Relaxed structures: Fm-3m CaO(100) on I4/mmm SrO2(001)

1 cell of CaO(100) on 1 of SrO2(001), with [01-1] along [100]; the film is strained by +4.2% and +4.2% in the plane and −1.7% along its normal. The learned potential PET-MAD placed the film on the substrate, for up to three pairs of terminations. DFT then relaxed up to 6 Å on each side of the interface, with the rest of the substrate held and the rest of the film rigid, and the same atoms of each slab alone.

The interface (8 Ca, 20 O and 6 Sr atoms), relaxed in r2SCAN+rVV10:
34
Lattice="3.5317 0 0 0 3.5317 0 0 0 50.4" pbc="T T F"
O 3.528 3.525 6.852
Sr 1.762 1.759 7.65
O 3.528 3.525 8.36
O 1.756 1.771 10.204
Sr 3.527 0.001 10.955
O 1.766 1.766 11.695
O 0 0 13.517
Sr 1.766 1.766 14.266
O 0 0 15.015
O 1.766 1.766 16.837
Sr 0 0 17.586
O 1.766 1.766 18.335
O 0 0 20.157
Sr 1.766 1.765 20.894
O 0 3.531 21.649
O 1.757 1.776 23.456
Sr 3.531 0.002 24.267
O 1.769 1.764 24.927
O 3.53 0.003 27.109
Ca 1.76 1.769 27.158
Ca 3.527 0.003 29.452
O 1.762 1.77 29.463
O 3.528 0.004 31.801
Ca 1.762 1.77 31.801
Ca 3.528 0.004 34.156
O 1.762 1.77 34.156
O 3.528 0.004 36.51
Ca 1.762 1.77 36.51
Ca 3.528 0.004 38.865
O 1.762 1.77 38.865
O 3.524 0.003 41.213
Ca 1.764 1.77 41.217
Ca 3.528 0.002 43.524
O 1.76 1.766 43.506

The slab of I4/mmm SrO2(001) alone (12 O and 6 Sr atoms), relaxed in r2SCAN+rVV10:
18
Lattice="3.5317 0 0 0 3.5317 0 0 0 32" pbc="T T F"
O 3.528 3.525 6.928
Sr 1.762 1.759 7.726
O 3.528 3.525 8.436
O 1.756 1.771 10.28
Sr 3.527 0.001 11.03
O 1.766 1.766 11.771
O 0 0 13.593
Sr 1.766 1.766 14.342
O 0 0 15.091
O 1.766 1.766 16.913
Sr 0 0 17.662
O 1.766 1.766 18.411
O 0 0 20.233
Sr 1.768 1.766 20.984
O 0.005 3.531 21.719
O 1.766 1.771 23.555
Sr 0.001 0.004 24.259
O 1.769 1.768 25.058

The strained slab of Fm-3m CaO(100) alone (8 Ca and 8 O atoms), relaxed in r2SCAN+rVV10:
16
Lattice="3.5317 0 0 0 3.5317 0 0 0 30.24" pbc="T T F"
Ca 1.76 1.772 6.937
O 3.525 0.006 6.951
Ca 3.526 0.006 9.243
O 1.76 1.773 9.233
O 3.526 0.008 11.589
Ca 1.76 1.773 11.589
Ca 3.526 0.008 13.943
O 1.76 1.773 13.943
O 3.526 0.008 16.298
Ca 1.76 1.773 16.298
Ca 3.526 0.008 18.653
O 1.76 1.773 18.653
O 3.522 0.006 21.001
Ca 1.763 1.774 21.005
Ca 3.526 0.005 23.312
O 1.758 1.769 23.294
